Relaxed structures from a DFT study of these cases:
- (ethylcyclopentadienyl)(pyrrolyl)ruthenium adsorbed on bare Co(0001)
- the reaction Ru(EtCp)(NC4H4) → Ru(EtCp)* + NC4H4* (Ru(EtCp)(NC4H4) = (ethylcyclopentadienyl)(pyrrolyl)ruthenium) on bare Co(0001)
- the reaction Ru(EtCp)(NC4H4) → C11H12NRu* + H* (by C-H scission; Ru(EtCp)(NC4H4) = (ethylcyclopentadienyl)(pyrrolyl)ruthenium) on bare Co(0001)

They can include metastable forms and reference structures, such as a clean host or a free molecule. Learned potentials proposed many of the starting structures, and made any amorphous part.

A slab (C11Co64H13NRu, net moment 114.6 μB), relaxed in r2SCAN+rVV10 with the first 32 atoms held:
90
Lattice="9.8533 0 0 -4.9267 8.5332 0 0 0 27.5" pbc="T T F"
Co 0 1.422 6
Co 2.463 1.422 6
Co 4.927 1.422 6
Co 7.39 1.422 6
Co -1.232 3.556 6
Co 1.232 3.556 6
Co 3.695 3.556 6
Co 6.158 3.556 6
Co -2.463 5.689 6
Co 0 5.689 6
Co 2.463 5.689 6
Co 4.927 5.689 6
Co -3.695 7.822 6
Co -1.232 7.822 6
Co 1.232 7.822 6
Co 3.695 7.822 6
Co 1.232 0.711 8.001
Co 3.695 0.711 8.001
Co 6.158 0.711 8.001
Co 8.622 0.711 8.001
Co 0 2.844 8.001
Co 2.463 2.844 8.001
Co 4.927 2.844 8.001
Co 7.39 2.844 8.001
Co -1.232 4.978 8.001
Co 1.232 4.978 8.001
Co 3.695 4.978 8.001
Co 6.158 4.978 8.001
Co -2.463 7.111 8.001
Co 0 7.111 8.001
Co 2.463 7.111 8.001
Co 4.927 7.111 8.001
Co 0.016 1.415 10.091
Co 2.439 1.416 10.091
Co 4.923 1.428 10.053
Co 7.386 1.428 10.052
Co -1.238 3.555 10.054
Co 1.227 3.561 10.056
Co 3.69 3.553 10.053
Co 6.153 3.558 10.071
Co -2.472 5.691 10.056
Co -0.007 5.692 10.059
Co 2.458 5.692 10.056
Co 4.928 5.693 10.053
Co -1.232 7.821 10.051
Co 1.227 7.825 10.063
Co 3.686 7.821 10.052
Co -3.7 7.851 10.097
Co 3.713 0.711 11.961
Co 6.155 0.712 11.989
Co 8.598 0.712 11.96
Co 4.921 2.846 11.991
Co 7.387 2.846 11.993
Co -0.013 2.856 11.975
Co 2.462 2.85 11.98
Co -1.235 4.978 11.987
Co 1.223 4.985 11.972
Co 3.693 4.982 11.97
Co 6.156 4.978 11.994
Co -2.454 7.098 11.97
Co 0 7.113 11.987
Co 2.457 7.11 11.986
Co 4.913 7.1 11.973
Co 1.229 0.709 12.19
N 1.199 0.531 14.202
H 2.121 4.365 14.3
H 8.968 0.886 14.598
H 4.572 3.03 14.637
H -1.702 8.451 14.587
C 2.243 0.083 15.009
C 0.067 0.586 15.011
H 4.719 5.478 15.125
C 2.026 4.011 15.321
H 6.257 4.669 15.412
C 4.525 3.388 15.675
H -0.143 4.332 15.75
C 5.224 4.745 15.761
Ru 1.532 1.942 15.865
C 3.095 3.467 16.099
C 0.825 3.993 16.088
C 0.377 0.126 16.315
H 5.049 2.646 16.284
C -3.163 8.339 16.314
H 5.226 5.128 16.785
H 9.537 0.03 17.135
H -2.582 7.948 17.134
C 2.538 3.115 17.371
C 1.142 3.436 17.366
H 3.084 2.674 18.193
H 0.453 3.28 18.182

A slab (C11Co64H13NRu, net moment 114.8 μB), relaxed in r2SCAN+rVV10 with the first 32 atoms held:
90
Lattice="9.8533 0 0 -4.9267 8.5332 0 0 0 27.5" pbc="T T F"
Co 0 1.422 6
Co 2.463 1.422 6
Co 4.927 1.422 6
Co 7.39 1.422 6
Co -1.232 3.556 6
Co 1.232 3.556 6
Co 3.695 3.556 6
Co 6.158 3.556 6
Co -2.463 5.689 6
Co 0 5.689 6
Co 2.463 5.689 6
Co 4.927 5.689 6
Co -3.695 7.822 6
Co -1.232 7.822 6
Co 1.232 7.822 6
Co 3.695 7.822 6
Co 1.232 0.711 8.001
Co 3.695 0.711 8.001
Co 6.158 0.711 8.001
Co 8.622 0.711 8.001
Co 0 2.844 8.001
Co 2.463 2.844 8.001
Co 4.927 2.844 8.001
Co 7.39 2.844 8.001
Co -1.232 4.978 8.001
Co 1.232 4.978 8.001
Co 3.695 4.978 8.001
Co 6.158 4.978 8.001
Co -2.463 7.111 8.001
Co 0 7.111 8.001
Co 2.463 7.111 8.001
Co 4.927 7.111 8.001
Co 0 1.422 10.049
Co 2.469 1.419 10.046
Co 4.928 1.416 10.035
Co -1.229 3.56 10.046
Co 6.169 3.552 10.031
Co -2.463 5.701 10.046
Co -3.688 7.817 10.048
Co 3.675 7.821 10.047
Co 7.389 1.418 10.053
Co 1.224 3.573 10.057
Co 3.69 3.568 10.056
Co 0.012 5.713 10.105
Co 2.46 5.693 10.106
Co 4.912 5.683 10.053
Co -1.24 7.815 10.133
Co 1.216 7.81 10.107
Co 2.447 2.844 11.943
Co 4.943 2.865 11.935
Co -1.227 4.942 11.95
Co 6.15 4.964 11.941
Co 4.926 7.125 11.934
Co 1.233 0.699 11.956
Co 6.185 0.732 11.977
Co 8.631 0.699 11.973
Co 3.736 0.778 12.009
Co 0.007 2.842 11.976
Co 7.391 2.844 11.971
Co 3.683 4.983 12.029
Co 1.218 4.98 12.082
Co -2.508 7.039 12.088
Co 2.45 7.134 12.069
Co 0.032 7.117 12.231
H 3.579 0.699 13.741
N -1.39 7.087 13.687
C -0.675 8.297 13.753
H 4.149 4.656 13.862
H 2.456 2.666 14.319
Ru 1.499 6.297 14.485
C 3.477 5.173 14.565
H 4.335 7.243 14.65
C -0.885 6.249 14.701
H 0.089 3.21 14.834
H -1.382 5.308 14.889
C 0.273 8.193 14.87
C 3.654 6.506 15.049
H 5.716 0.519 15.274
C 2.183 3.036 15.318
C 2.538 4.482 15.395
H 0.54 1.645 15.514
C 0.718 2.72 15.583
C -0.111 7.025 15.606
H 2.82 2.488 16.026
C 2.812 6.651 16.186
C 2.137 5.407 16.398
H 0.402 3.055 16.574
H 0.006 6.852 16.665
H 2.705 7.544 16.783
H 1.44 5.194 17.194

A slab (C11Co64H13NRu, net moment 114.5 μB), relaxed in r2SCAN+rVV10 with the first 32 atoms held:
90
Lattice="9.8533 0 0 -4.9267 8.5332 0 0 0 27.5" pbc="T T F"
Co 0 1.422 6
Co 2.463 1.422 6
Co 4.927 1.422 6
Co 7.39 1.422 6
Co -1.232 3.556 6
Co 1.232 3.556 6
Co 3.695 3.556 6
Co 6.158 3.556 6
Co -2.463 5.689 6
Co 0 5.689 6
Co 2.463 5.689 6
Co 4.927 5.689 6
Co -3.695 7.822 6
Co -1.232 7.822 6
Co 1.232 7.822 6
Co 3.695 7.822 6
Co 1.232 0.711 8.001
Co 3.695 0.711 8.001
Co 6.158 0.711 8.001
Co 8.622 0.711 8.001
Co 0 2.844 8.001
Co 2.463 2.844 8.001
Co 4.927 2.844 8.001
Co 7.39 2.844 8.001
Co -1.232 4.978 8.001
Co 1.232 4.978 8.001
Co 3.695 4.978 8.001
Co 6.158 4.978 8.001
Co -2.463 7.111 8.001
Co 0 7.111 8.001
Co 2.463 7.111 8.001
Co 4.927 7.111 8.001
Co -0.007 1.431 10.05
Co 2.465 1.419 10.046
Co 1.218 3.549 10.043
Co -0.017 5.679 10.038
Co 2.459 5.683 10.033
Co -3.705 7.822 10.044
Co -1.243 7.839 10.037
Co 1.231 7.839 10.048
Co 3.696 7.824 10.048
Co 4.947 1.437 10.134
Co 7.369 1.417 10.077
Co 3.709 3.543 10.074
Co -1.254 3.552 10.086
Co 6.142 3.557 10.121
Co -2.469 5.674 10.068
Co 4.924 5.689 10.062
Co 2.417 2.863 11.939
Co 1.231 4.983 11.94
Co -2.475 7.107 11.944
Co 0.002 7.089 11.901
Co 1.219 0.712 11.961
Co 3.672 0.702 12.006
Co 8.64 0.706 11.965
Co -0.02 2.838 12.019
Co -1.246 4.975 12.047
Co 3.697 4.997 11.976
Co 2.47 7.096 11.957
Co 4.928 7.117 11.975
Co 6.224 0.668 12.116
Co 7.393 2.831 12.062
Co 6.155 5.008 12.057
Co 4.855 2.898 12.181
H 3.785 0.634 13.763
C 4.626 1.407 13.755
N 5.911 0.924 14.043
H -0.048 5.923 14.125
Ru 7.381 4.099 14.216
C 4.43 2.679 14.364
H 3.468 3.124 14.571
H -2.457 7.081 14.557
H 0.839 3.242 14.674
C -0.847 5.528 14.742
C 6.513 1.863 14.846
C -2.097 6.166 15.009
C 5.623 2.941 15.127
H 7.427 1.594 15.357
C -0.749 4.346 15.553
C 0.443 3.456 15.675
C -2.775 5.405 15.993
H 0.137 2.497 16.103
H 5.557 3.473 16.063
H 1.914 5.006 16.055
C -1.941 4.294 16.334
H 6.103 5.633 16.395
C 1.534 4.1 16.534
H 2.37 3.412 16.674
H 7.676 3.514 17.046
H 1.151 4.374 17.519

A slab (C11Co64H13NRu, net moment 114.5 μB), relaxed in r2SCAN+rVV10 with the first 32 atoms held:
90
Lattice="9.8533 0 0 -4.9267 8.5332 0 0 0 27.5" pbc="T T F"
Co 0 1.422 6
Co 2.463 1.422 6
Co 4.927 1.422 6
Co 7.39 1.422 6
Co -1.232 3.556 6
Co 1.232 3.556 6
Co 3.695 3.556 6
Co 6.158 3.556 6
Co -2.463 5.689 6
Co 0 5.689 6
Co 2.463 5.689 6
Co 4.927 5.689 6
Co -3.695 7.822 6
Co -1.232 7.822 6
Co 1.232 7.822 6
Co 3.695 7.822 6
Co 1.232 0.711 8.001
Co 3.695 0.711 8.001
Co 6.158 0.711 8.001
Co 8.622 0.711 8.001
Co 0 2.844 8.001
Co 2.463 2.844 8.001
Co 4.927 2.844 8.001
Co 7.39 2.844 8.001
Co -1.232 4.978 8.001
Co 1.232 4.978 8.001
Co 3.695 4.978 8.001
Co 6.158 4.978 8.001
Co -2.463 7.111 8.001
Co 0 7.111 8.001
Co 2.463 7.111 8.001
Co 4.927 7.111 8.001
Co -0.013 1.413 10.039
Co 7.378 1.412 10.049
Co -1.239 3.562 10.044
Co 6.151 3.555 10.043
Co 4.919 5.687 10.044
Co 2.463 1.422 10.063
Co 4.914 1.417 10.059
Co 1.228 3.569 10.051
Co 3.684 3.562 10.052
Co -2.464 5.699 10.069
Co -0.004 5.711 10.082
Co 2.452 5.703 10.084
Co -3.691 7.819 10.054
Co -1.229 7.823 10.106
Co 1.222 7.817 10.115
Co 3.677 7.81 10.068
Co 0.018 2.821 11.942
Co 7.377 2.83 11.947
Co 1.224 0.726 11.958
Co 3.702 0.75 12.027
Co 6.134 0.736 12.012
Co 8.615 0.682 11.96
Co 2.46 2.859 11.98
Co 4.909 2.86 11.96
Co -1.21 4.931 11.984
Co 1.257 4.981 12.006
Co 3.69 4.988 11.98
Co 6.153 4.972 11.955
Co -2.489 7.133 12.039
Co 4.929 7.09 11.955
Co 2.463 7.128 12.105
Co -0.017 7.119 12.16
H -0.981 4.93 13.835
C -0.444 5.921 13.757
H -2.429 6.942 13.786
C -1.293 7.125 13.772
H 7.619 2.635 13.961
H 9.234 0.465 14.221
Ru 1.336 8.34 14.466
C 7.436 1.77 14.596
C 8.32 0.655 14.773
C 0.543 6.185 14.827
N -0.916 7.988 14.841
H 4.649 2.617 14.884
H 6.348 4.442 14.932
H 1.224 5.435 15.207
C 6.435 1.737 15.605
C -0.015 7.251 15.591
C 5.315 2.716 15.751
C 5.805 4.162 15.839
H 4.957 4.844 15.925
C 2.954 8.469 15.922
H 3.435 7.6 16.345
C 6.75 0.63 16.449
H 4.719 2.453 16.627
H 6.465 4.314 16.696
H 0.068 7.401 16.658
H 6.208 0.373 17.346

A slab (C11Co64H13NRu, net moment 114.5 μB), relaxed in r2SCAN+rVV10 with the first 32 atoms held:
90
Lattice="9.8533 0 0 -4.9267 8.5332 0 0 0 27.5" pbc="T T F"
Co 0 1.422 6
Co 2.463 1.422 6
Co 4.927 1.422 6
Co 7.39 1.422 6
Co -1.232 3.556 6
Co 1.232 3.556 6
Co 3.695 3.556 6
Co 6.158 3.556 6
Co -2.463 5.689 6
Co 0 5.689 6
Co 2.463 5.689 6
Co 4.927 5.689 6
Co -3.695 7.822 6
Co -1.232 7.822 6
Co 1.232 7.822 6
Co 3.695 7.822 6
Co 1.232 0.711 8.001
Co 3.695 0.711 8.001
Co 6.158 0.711 8.001
Co 8.622 0.711 8.001
Co 0 2.844 8.001
Co 2.463 2.844 8.001
Co 4.927 2.844 8.001
Co 7.39 2.844 8.001
Co -1.232 4.978 8.001
Co 1.232 4.978 8.001
Co 3.695 4.978 8.001
Co 6.158 4.978 8.001
Co -2.463 7.111 8.001
Co 0 7.111 8.001
Co 2.463 7.111 8.001
Co 4.927 7.111 8.001
Co 2.462 1.43 10.034
Co 4.921 1.432 10.034
Co 2.458 5.689 10.047
Co -3.69 7.817 10.044
Co 1.218 7.816 10.044
Co -0.025 1.43 10.087
Co 7.407 1.431 10.084
Co -1.235 3.575 10.108
Co 1.22 3.557 10.06
Co 3.692 3.562 10.053
Co 6.162 3.559 10.063
Co -2.454 5.686 10.097
Co -0.016 5.687 10.093
Co 4.929 5.688 10.051
Co -1.236 7.818 10.073
Co 3.691 7.85 10.059
Co 1.254 0.718 11.927
Co 6.128 0.717 11.926
Co 2.476 7.107 11.948
Co 4.906 7.109 11.948
Co 3.693 0.719 11.961
Co 2.468 2.843 11.965
Co 4.918 2.845 11.97
Co 0.019 2.865 12.036
Co 7.365 2.865 12.033
Co 1.256 4.959 11.984
Co 3.696 4.975 11.976
Co 6.136 4.959 12.004
Co -2.506 7.121 12.019
Co 0.034 7.119 12.022
Co 8.616 0.708 12.107
Co -1.227 4.997 12.176
C -1.987 6.013 13.784
C -0.514 6.021 13.797
H -2.473 7.036 13.854
H -0.047 7.049 13.861
N 8.598 0.959 14.079
Ru -1.256 3.184 14.422
H 0.854 1.041 14.496
H 6.48 1.062 14.452
H 1.947 4.51 14.558
C -0.141 1.275 14.845
C 7.471 1.287 14.82
C -2.395 5.049 14.837
H 2.034 6.957 14.801
C -0.089 5.071 14.861
H 6.43 4.951 15.164
C 1.328 4.975 15.339
C -1.25 4.819 15.673
C 1.937 6.333 15.695
C -0.559 1.842 16.066
C 7.867 1.849 16.052
H 2.94 6.21 16.11
H 1.368 4.302 16.202
H 1.324 6.871 16.423
H -1.247 4.546 16.723
H 7.208 2.192 16.834
H 0.085 2.177 16.864

A slab (C11Co64H13NRu, net moment 114.6 μB), relaxed in r2SCAN+rVV10 with the first 32 atoms held:
90
Lattice="9.8533 0 0 -4.9267 8.5332 0 0 0 27.5" pbc="T T F"
Co 0 1.422 6
Co 2.463 1.422 6
Co 4.927 1.422 6
Co 7.39 1.422 6
Co -1.232 3.556 6
Co 1.232 3.556 6
Co 3.695 3.556 6
Co 6.158 3.556 6
Co -2.463 5.689 6
Co 0 5.689 6
Co 2.463 5.689 6
Co 4.927 5.689 6
Co -3.695 7.822 6
Co -1.232 7.822 6
Co 1.232 7.822 6
Co 3.695 7.822 6
Co 1.232 0.711 8.001
Co 3.695 0.711 8.001
Co 6.158 0.711 8.001
Co 8.622 0.711 8.001
Co 0 2.844 8.001
Co 2.463 2.844 8.001
Co 4.927 2.844 8.001
Co 7.39 2.844 8.001
Co -1.232 4.978 8.001
Co 1.232 4.978 8.001
Co 3.695 4.978 8.001
Co 6.158 4.978 8.001
Co -2.463 7.111 8.001
Co 0 7.111 8.001
Co 2.463 7.111 8.001
Co 4.927 7.111 8.001
Co 0.013 1.415 10.09
Co 2.438 1.414 10.092
Co 4.922 1.427 10.054
Co 7.386 1.426 10.054
Co -1.235 3.553 10.053
Co 1.227 3.562 10.056
Co 3.694 3.554 10.052
Co 6.155 3.557 10.069
Co -2.472 5.692 10.053
Co -0.003 5.691 10.059
Co 2.461 5.691 10.061
Co 4.926 5.689 10.054
Co -3.7 7.85 10.096
Co -1.231 7.821 10.051
Co 1.228 7.825 10.062
Co 3.687 7.822 10.053
Co 3.714 0.713 11.962
Co 6.158 0.713 11.99
Co 8.603 0.711 11.971
Co -0.005 2.846 11.98
Co 4.924 2.848 11.993
Co 7.388 2.845 11.987
Co 2.469 2.858 11.969
Co -1.237 4.98 11.974
Co 1.231 4.983 11.983
Co 3.693 4.977 11.984
Co 6.156 4.975 11.993
Co -2.455 7.097 11.971
Co 0.001 7.111 11.984
Co 2.457 7.112 11.986
Co 4.909 7.093 11.966
Co 1.232 0.705 12.187
N 1.367 0.453 14.185
H -0.542 3.846 14.394
H 3.302 1.315 14.552
H 1.949 4.739 14.568
H 4.508 7.855 14.574
C 2.468 0.773 14.977
C -4.426 8.246 14.987
C -0.33 3.523 15.407
C 1.941 4.756 15.666
H 4.069 5.117 15.766
Ru 0.722 1.667 15.896
H 7.725 2.296 15.908
H 3.624 3.416 15.891
H 1.675 5.784 15.941
C 0.855 3.846 16.14
C -1.172 2.699 16.207
C 3.333 4.426 16.185
C 2.321 0.203 16.266
C -3.858 8.059 16.272
H 3.034 0.265 17.072
H -4.295 7.501 17.084
H 3.388 4.493 17.274
C 0.738 3.2 17.415
C -0.509 2.495 17.457
H 1.467 3.23 18.21
H -0.878 1.911 18.286

A slab (C11Co64H13NRu, net moment 115.6 μB), relaxed in r2SCAN+rVV10 with the first 32 atoms held:
90
Lattice="9.8533 0 0 -4.9267 8.5332 0 0 0 27.5" pbc="T T F"
Co 0 1.422 6
Co 2.463 1.422 6
Co 4.927 1.422 6
Co 7.39 1.422 6
Co -1.232 3.555 6
Co 1.232 3.555 6
Co 3.695 3.555 6
Co 6.158 3.555 6
Co -2.463 5.689 6
Co 0 5.689 6
Co 2.463 5.689 6
Co 4.927 5.689 6
Co -3.695 7.822 6
Co -1.232 7.822 6
Co 1.232 7.822 6
Co 3.695 7.822 6
Co 1.232 0.711 8.001
Co 3.695 0.711 8.001
Co 6.158 0.711 8.001
Co 8.622 0.711 8.001
Co 0 2.844 8.001
Co 2.463 2.844 8.001
Co 4.927 2.844 8.001
Co 7.39 2.844 8.001
Co -1.232 4.978 8.001
Co 1.232 4.978 8.001
Co 3.695 4.978 8.001
Co 6.158 4.978 8.001
Co -2.463 7.111 8.001
Co 0 7.111 8.001
Co 2.463 7.111 8.001
Co 4.927 7.111 8.001
Co 2.456 1.426 10.049
Co 4.919 1.429 10.045
Co 7.389 1.407 10.014
Co 0.029 5.692 10.032
Co -1.245 7.823 10.047
Co 0 1.432 10.058
Co -1.239 3.56 10.058
Co 1.222 3.572 10.082
Co 3.691 3.568 10.078
Co 6.161 3.569 10.068
Co -2.474 5.688 10.065
Co 2.467 5.687 10.14
Co 4.909 5.689 10.081
Co -3.697 7.824 10.063
Co 1.244 7.817 10.06
Co 3.689 7.807 10.077
Co 6.138 0.715 11.949
Co -0.033 7.147 11.925
Co 1.219 0.719 11.982
Co 3.69 0.721 11.976
Co 8.628 0.702 11.964
Co 7.388 2.745 11.972
Co 2.458 2.819 11.954
Co 4.941 2.843 12.001
Co -0.018 2.853 12.025
Co -1.164 5.023 11.968
Co -2.468 7.094 12.021
Co 4.946 7.128 11.983
Co 1.211 4.961 12.111
Co 3.731 4.963 12.091
Co 6.139 4.985 12.064
Co 2.44 7.16 12.086
Ru -2.27 4.127 13.829
N 2.06 5.578 13.798
H 0.939 7.372 14.19
H 3.454 4.032 14.299
C 1.89 6.864 14.303
C 3.197 5.078 14.41
H -0.262 1.046 14.746
H 0.905 3.298 14.71
C 3.707 6.017 15.314
C 2.885 7.137 15.251
H 1.317 1.013 15.518
H -0.427 5.767 15.465
C 0.309 1.426 15.599
C 0.356 2.945 15.591
C -0.984 3.611 15.619
C -1.203 5.024 15.571
C -2.602 5.275 15.707
H -3.073 6.245 15.689
H 7.403 1.931 15.807
C 7.589 2.992 15.763
C 6.594 4.014 15.819
H 2.969 8.041 15.833
H 5.532 3.85 15.912
H 4.564 5.884 15.954
H -0.142 1.044 16.518
H 0.926 3.308 16.456

A slab (C11Co64H13NRu, net moment 114.8 μB), relaxed in r2SCAN+rVV10 with the first 32 atoms held:
90
Lattice="9.8533 0 0 -4.9267 8.5332 0 0 0 27.5" pbc="T T F"
Co 0 1.422 6
Co 2.463 1.422 6
Co 4.927 1.422 6
Co 7.39 1.422 6
Co -1.232 3.556 6
Co 1.232 3.556 6
Co 3.695 3.556 6
Co 6.158 3.556 6
Co -2.463 5.689 6
Co 0 5.689 6
Co 2.463 5.689 6
Co 4.927 5.689 6
Co -3.695 7.822 6
Co -1.232 7.822 6
Co 1.232 7.822 6
Co 3.695 7.822 6
Co 1.232 0.711 8.001
Co 3.695 0.711 8.001
Co 6.158 0.711 8.001
Co 8.622 0.711 8.001
Co 0 2.844 8.001
Co 2.463 2.844 8.001
Co 4.927 2.844 8.001
Co 7.39 2.844 8.001
Co -1.232 4.978 8.001
Co 1.232 4.978 8.001
Co 3.695 4.978 8.001
Co 6.158 4.978 8.001
Co -2.463 7.111 8.001
Co 0 7.111 8.001
Co 2.463 7.111 8.001
Co 4.927 7.111 8.001
Co 2.45 1.421 10.041
Co 4.916 1.421 10.044
Co 7.403 1.374 10.007
Co -1.219 3.564 10.039
Co 6.12 3.593 10.008
Co -1.24 7.813 10.042
Co -0.015 1.426 10.076
Co 1.226 3.579 10.086
Co 3.681 3.57 10.061
Co -2.468 5.674 10.075
Co 0.015 5.675 10.089
Co 2.464 5.693 10.138
Co 4.92 5.704 10.11
Co -3.71 7.814 10.078
Co 1.232 7.81 10.053
Co 3.707 7.811 10.1
Co 7.315 2.801 11.819
Co 1.224 0.705 11.975
Co 3.686 0.706 11.971
Co 6.134 0.737 11.968
Co 0.002 2.836 12.025
Co 2.468 2.807 11.951
Co 4.931 2.821 11.973
Co -1.229 4.98 12.035
Co -2.468 7.104 11.973
Co -0.025 7.131 11.955
Co 2.419 7.196 12.049
Co 8.618 0.781 12.078
Co 3.74 4.912 12.072
Co 6.223 4.947 12.075
Co 4.907 7.104 12.089
Co 1.204 4.95 12.165
Ru -1.759 3.251 13.879
N 2.146 5.467 13.905
C 2.227 6.864 14.015
C 3.602 7.278 14.041
C 3.443 4.969 14.063
C 4.39 6.045 14.072
H 1.382 7.415 14.411
H 3.596 3.973 14.46
H 5.384 5.968 14.493
H 3.933 8.221 14.453
H 0.872 0.611 14.586
H 1.615 2.966 14.677
H 0.003 5.209 15.17
C -0.679 4.408 15.409
C 1.267 1.022 15.522
C 1.108 2.532 15.546
H 2.323 0.747 15.563
C -0.301 3.035 15.558
C -2.085 4.522 15.626
H -2.65 5.44 15.597
C 8.356 2.303 15.852
C 7.258 3.215 15.902
H 8.291 1.239 16.018
H 6.228 2.957 16.095
H 0.757 0.542 16.361
H 1.612 2.943 16.431

A slab (C11Co64H13NRu, net moment 115.3 μB), relaxed in r2SCAN+rVV10 with the first 32 atoms held:
90
Lattice="9.8533 0 0 -4.9267 8.5332 0 0 0 27.5" pbc="T T F"
Co 0 1.422 6
Co 2.463 1.422 6
Co 4.927 1.422 6
Co 7.39 1.422 6
Co -1.232 3.556 6
Co 1.232 3.556 6
Co 3.695 3.556 6
Co 6.158 3.556 6
Co -2.463 5.689 6
Co 0 5.689 6
Co 2.463 5.689 6
Co 4.927 5.689 6
Co -3.695 7.822 6
Co -1.232 7.822 6
Co 1.232 7.822 6
Co 3.695 7.822 6
Co 1.232 0.711 8.001
Co 3.695 0.711 8.001
Co 6.158 0.711 8.001
Co 8.622 0.711 8.001
Co 0 2.844 8.001
Co 2.463 2.844 8.001
Co 4.927 2.844 8.001
Co 7.39 2.844 8.001
Co -1.232 4.978 8.001
Co 1.232 4.978 8.001
Co 3.695 4.978 8.001
Co 6.158 4.978 8.001
Co -2.463 7.111 8.001
Co 0 7.111 8.001
Co 2.463 7.111 8.001
Co 4.927 7.111 8.001
Co -0.001 1.422 10.021
Co 2.457 1.424 10.039
Co 4.924 1.428 10.035
Co 1.236 3.566 10.035
Co 3.702 3.569 10.044
Co -1.236 7.816 10.033
Co 7.389 1.425 10.072
Co -1.245 3.571 10.074
Co 6.171 3.562 10.073
Co -2.446 5.681 10.081
Co -0.013 5.673 10.078
Co 2.459 5.721 10.097
Co 4.935 5.699 10.06
Co -3.705 7.818 10.056
Co 1.25 7.824 10.108
Co 3.678 7.814 10.108
Co 3.682 0.706 11.94
Co 0.008 2.819 11.916
Co 1.238 0.718 11.967
Co 8.678 0.71 12.002
Co 6.095 0.761 12.045
Co 2.483 2.827 11.952
Co 7.404 2.826 12.03
Co 4.931 2.857 11.963
Co 1.259 4.922 11.993
Co 3.716 4.976 11.976
Co 6.161 4.97 12.01
Co -2.479 7.12 11.983
Co -0.027 7.122 11.963
Co 4.931 7.118 12.065
Co -1.235 4.944 12.161
Co 2.466 7.14 12.221
H -3.684 6.392 13.017
C -0.088 5.476 13.71
C 0.251 6.87 13.933
C 1.145 4.772 14.041
Ru 7.503 0.356 14.101
C 2.176 5.746 14.222
N 1.655 7.015 14.171
H 1.227 3.737 14.349
H -0.393 7.621 14.374
H -1.665 3.285 14.479
H 3.2 5.594 14.543
H 5.503 3.354 14.64
H 4.123 1.282 14.75
H 0.202 1.413 15.043
C 8.02 2.348 14.998
C 9.014 1.38 15.328
C 5.508 2.733 15.547
C 4.222 1.926 15.629
C 6.767 1.93 15.56
H 3.355 2.589 15.648
C 8.392 0.357 16.107
C 7.01 0.701 16.237
H 5.558 3.434 16.391
H 4.185 1.303 16.525
H 3.949 8.016 16.514
H 6.261 0.098 16.729

A slab (C11Co64H13NRu, net moment 114.7 μB), relaxed in r2SCAN+rVV10 with the first 32 atoms held:
90
Lattice="9.8533 0 0 -4.9267 8.5332 0 0 0 27.5" pbc="T T F"
Co 0 1.422 6
Co 2.463 1.422 6
Co 4.927 1.422 6
Co 7.39 1.422 6
Co -1.232 3.556 6
Co 1.232 3.556 6
Co 3.695 3.556 6
Co 6.158 3.556 6
Co -2.463 5.689 6
Co 0 5.689 6
Co 2.463 5.689 6
Co 4.927 5.689 6
Co -3.695 7.822 6
Co -1.232 7.822 6
Co 1.232 7.822 6
Co 3.695 7.822 6
Co 1.232 0.711 8.001
Co 3.695 0.711 8.001
Co 6.158 0.711 8.001
Co 8.622 0.711 8.001
Co 0 2.844 8.001
Co 2.463 2.844 8.001
Co 4.927 2.844 8.001
Co 7.39 2.844 8.001
Co -1.232 4.978 8.001
Co 1.232 4.978 8.001
Co 3.695 4.978 8.001
Co 6.158 4.978 8.001
Co -2.463 7.111 8.001
Co 0 7.111 8.001
Co 2.463 7.111 8.001
Co 4.927 7.111 8.001
Co -0.003 1.42 10.045
Co 2.438 1.416 10.045
Co 4.914 1.421 10.049
Co 7.373 1.419 10.039
Co -1.244 3.558 10.049
Co -2.471 5.682 10.047
Co 4.911 5.68 10.036
Co -3.7 7.829 10.042
Co 1.221 3.58 10.063
Co 3.683 3.551 10.052
Co 6.145 3.551 10.055
Co 0.01 5.7 10.128
Co 2.446 5.693 10.093
Co -1.222 7.809 10.054
Co 1.227 7.813 10.086
Co 3.692 7.823 10.1
Co 3.653 0.726 11.944
Co -0.011 2.84 11.945
Co -2.473 7.1 11.938
Co 1.188 0.681 12.014
Co 6.137 0.749 11.982
Co 8.582 0.782 12.024
Co 2.446 2.817 11.957
Co 4.913 2.842 11.978
Co 7.376 2.858 11.974
Co -1.247 4.964 12.005
Co 3.72 4.951 11.979
Co 6.163 4.96 11.974
Co 4.968 7.041 12.023
Co 2.456 7.114 12.037
Co 1.235 4.923 12.126
Co -0.058 7.16 12.099
N 2.19 6.988 14
C 0.909 7.58 14.003
Ru 4.008 7.98 14.02
C 1.992 5.591 14.054
C 0.606 5.302 14.176
C -0.092 6.577 14.153
H 5.753 0.089 14.292
H 1.824 0.598 14.443
H 2.821 4.97 14.369
H 0.198 4.397 14.602
H -1.074 6.741 14.571
H 6.818 2.072 14.913
C 0.926 0.293 14.967
H -0.299 2.16 14.966
C -0.19 1.132 15.273
H -3.619 6.671 15.457
C -4.257 7.539 15.533
C 8.721 0.387 16.042
C 6.926 2.175 15.997
H 7.611 3.007 16.176
C 4.339 7.599 16.189
H 5.955 2.451 16.41
H 6.685 0.098 16.556
C 7.44 0.887 16.631
H 3.85 6.776 16.691
H 7.594 1.046 17.706
